Computed properties of Ca2LiO2Br (R-3m)

This crystal was modelled from Sr2AgO2Br (R-3m; itself a constructed crystal) by replacing Ag by Li, then replacing Sr by Ca.

How was it computed?
r2SCAN: meta-GGA DFT (our DFT code), gave the structure
HSE06: hybrid DFT (VASP), at the r2SCAN geometry
PBEsol: plane-wave DFT (our DFT code), relaxed for itself
HISS+SOC: hybrid DFT (our DFT code), at the r2SCAN geometry

Computing times, on virtual CPUs of a shared AMD EPYC server
Method | k-points | One run
r2SCAN (our DFT code) | 7×7×7 | 25 s on 1 CPU
PBEsol (our DFT code) | 7×7×7 | 17 s on 1 CPU
r2SCAN+D4 (our DFT code) | 7×7×7 | 14 s on 1 CPU
HSE06 (VASP) | 4×4×4 | not given
HISS+SOC (our DFT code) | 4×4×4 | 79 s on 2 CPUs
HSE06+BSE (VASP) | 7×7×7 | not given
One run is the wall time to compute the 6-atom cell from scratch, at fixed geometry with those k-points, plus any analysis of its bands, orbitals and charges, which differs between methods. The time of a method with +BSE in its name includes its semilocal bands and screening, but not the run whose gap it borrows.

The formation energy's elemental references include the Br2 molecule. HISS is a doubly range-separated hybrid on PBE, with exact exchange only at middle range.

Where are the atoms?
The crystal is trigonal (R-3m). Its primitive cell in POSCAR format:
Ca2LiO2Br
1.0
1.8466 3.1984 0
-1.8466 3.1984 0
0 -2.1322 9.5341
O Br Ca Li
2 1 2 1
Direct
0.0623 0.0623 0.1868
0.9377 0.9377 0.8132
0.5 0.5 0.5
0.2443 0.2443 0.7329
0.7557 0.7557 0.2671
0 0 0

Ca has 3 Br at 3.08 and 3 O at 2.27 Å.

What is known of its stability?
At 0 K, r2SCAN finds no imaginary vibration at the zone centre.

What does the calculation predict?
Property | Method and value
Band gap (eV) | r2SCAN gives 3.88, HSE06 gives 4.63, PBEsol gives 3.28, HISS+SOC gives 5.02
Formation energy (eV/atom) | r2SCAN gives −2.599, PBEsol gives −2.439
Volume per atom (Å³) | r2SCAN gives 18.77, PBEsol gives 18.36
Mean static permittivity | r2SCAN gives 7.6, PBEsol gives 8.2
Bulk modulus (GPa) | PBEsol gives 60
Harmonic-mean electron mass (m_e) | r2SCAN gives 0.544, PBEsol gives 0.491
Harmonic-mean hole mass (m_e) | r2SCAN gives 1.06, PBEsol gives 0.90

In r2SCAN the gap is nearly direct; the valence edge is mainly Br p and O p; the conduction edge is mainly Li s and Ca s. Excitons were added by the Bethe-Salpeter equation (HSE06+BSE, in VASP), on PBEsol bands moved rigidly to the gap of HSE06. In tests, such excitons' binding energies lay up to 35% above those of published calculations. The ions are held still. In a polar crystal their screening weakens the real binding, at times severalfold if it is well under 1 eV. The equation's k-mesh and limited bands can put its refractive index 5% off, or 10% near the absorption edge. HSE06's gap is often 1 to 3 eV too narrow in a wide-gap crystal, and about 1 eV in a thin film, which puts the excitons too low by as much, and an index up to 15% too high. In HSE06+BSE, the lowest direct exciton's binding energy is 0.53 eV, the lowest bright exciton's energy is 4.13 eV and the mean refractive index at 589 nm is 1.97. The binding energy counts from the smallest direct gap, and that exciton is bright. The cohesive energies that follow leave out zero-point motion and spin-orbit coupling. Auxiliary-field quantum Monte Carlo (AFQMC, in our DFT code with VASP) gives a cohesive energy of 4.62 ± 0.08 eV/atom at the r2SCAN geometry, while PBEsol gives 4.78, r2SCAN gives 4.69, Hartree-Fock gives 3.15 and the RPA on Hartree-Fock's orbitals gives 4.34.